Relaxed structures from a DFT study of the aqueous oxidation of the Si-Si bond of Si(SiH3)2(OH)-SiH3 (a cluster model of silicon) by HOCl; 3 further explicit waters

They can include metastable forms and fragments. Learned potentials proposed many of the starting structures.

The reactants' complex (1 Cl, 17 H, 5 O and 4 Si atoms, singlet), relaxed in B3LYP-D4 in a continuum of water:
27
pbc="F F F"
O -0.067 1.18 -0.678
Si 0.513 -0.274 -1.289
Si 2.557 0.033 -2.419
Si -1.108 -1.033 -2.809
Si 0.799 -1.88 0.41
O 1.194 2.144 1.53
Cl 2.86 1.782 1.566
O 0.129 0.757 3.38
O -2.68 1.29 0.193
O -2.227 -0.155 2.466
H -3.229 0.833 -0.463
H 2.945 -1.245 -3.075
H 3.646 0.436 -1.491
H 2.422 1.081 -3.467
H -0.68 -2.346 -3.361
H -1.278 -0.075 -3.934
H -2.421 -1.203 -2.132
H 1.426 -3.092 -0.182
H 1.682 -1.37 1.491
H -0.504 -2.272 1.011
H 0.41 1.574 0.094
H -0.069 1.294 4.164
H -0.753 0.417 3.057
H 0.779 1.592 2.3
H -1.771 1.288 -0.19
H -2.438 0.328 1.625
H -2.134 -1.084 2.204

The products' complex (1 Cl, 17 H, 5 O and 4 Si atoms, singlet), relaxed in B3LYP-D4 in a continuum of water:
27
pbc="F F F"
O 0.835 0.788 -1.183
Si -0.346 1.148 -0.075
Si -2.5 0.898 -0.989
Si 0.124 3.319 0.709
Si 0.423 -0.006 2.717
O -0.239 0.062 1.192
Cl -0.116 -0.956 -3.486
O -0.966 -2.579 0.448
O 2.612 -1.169 -0.336
O 0.866 -2.753 -1.32
H 0.559 0.257 -1.981
H -2.603 1.58 -2.304
H -2.861 -0.536 -1.138
H -3.472 1.53 -0.056
H -0.314 4.3 -0.319
H -0.611 3.593 1.973
H 1.58 3.5 0.95
H -0.67 0.011 3.715
H 1.307 1.169 2.91
H 1.196 -1.262 2.83
H -0.838 -1.65 0.738
H -1.852 -2.601 0.052
H 0.106 -2.74 -0.618
H 3.469 -1.164 -0.79
H 2.159 -0.336 -0.604
H 0.52 -2.22 -2.112
H 1.631 -2.183 -0.922

An intermediate (1 Cl, 17 H, 5 O and 4 Si atoms, singlet), relaxed in B3LYP-D4 in a continuum of water:
27
pbc="F F F"
O -1.617 0.986 -0.894
Si 0.16 0.621 -0.826
Si 0.808 1.806 -2.757
Si 0.211 1.931 1.146
Si -0.088 -1.688 -1.369
O 1.938 -0.111 -0.47
Cl 3.293 0.961 -0.336
O -2.574 -0.64 1.012
O -0.808 -1.532 2.557
O 1.621 -1.347 1.915
H -2.059 0.77 -1.73
H -0.302 1.783 -3.755
H 2.009 1.235 -3.427
H 1.096 3.244 -2.486
H -1.008 1.709 1.975
H 1.382 1.723 2.038
H 0.197 3.375 0.772
H 0.205 -2.656 -0.278
H 0.795 -2.05 -2.514
H -1.487 -1.959 -1.813
H 1.995 -2.24 1.852
H -2.295 -0.012 0.282
H -3.05 -1.364 0.576
H -0.902 -1.037 3.39
H 0.192 -1.441 2.24
H -1.51 -1.145 1.87
H 1.799 -0.919 1.032
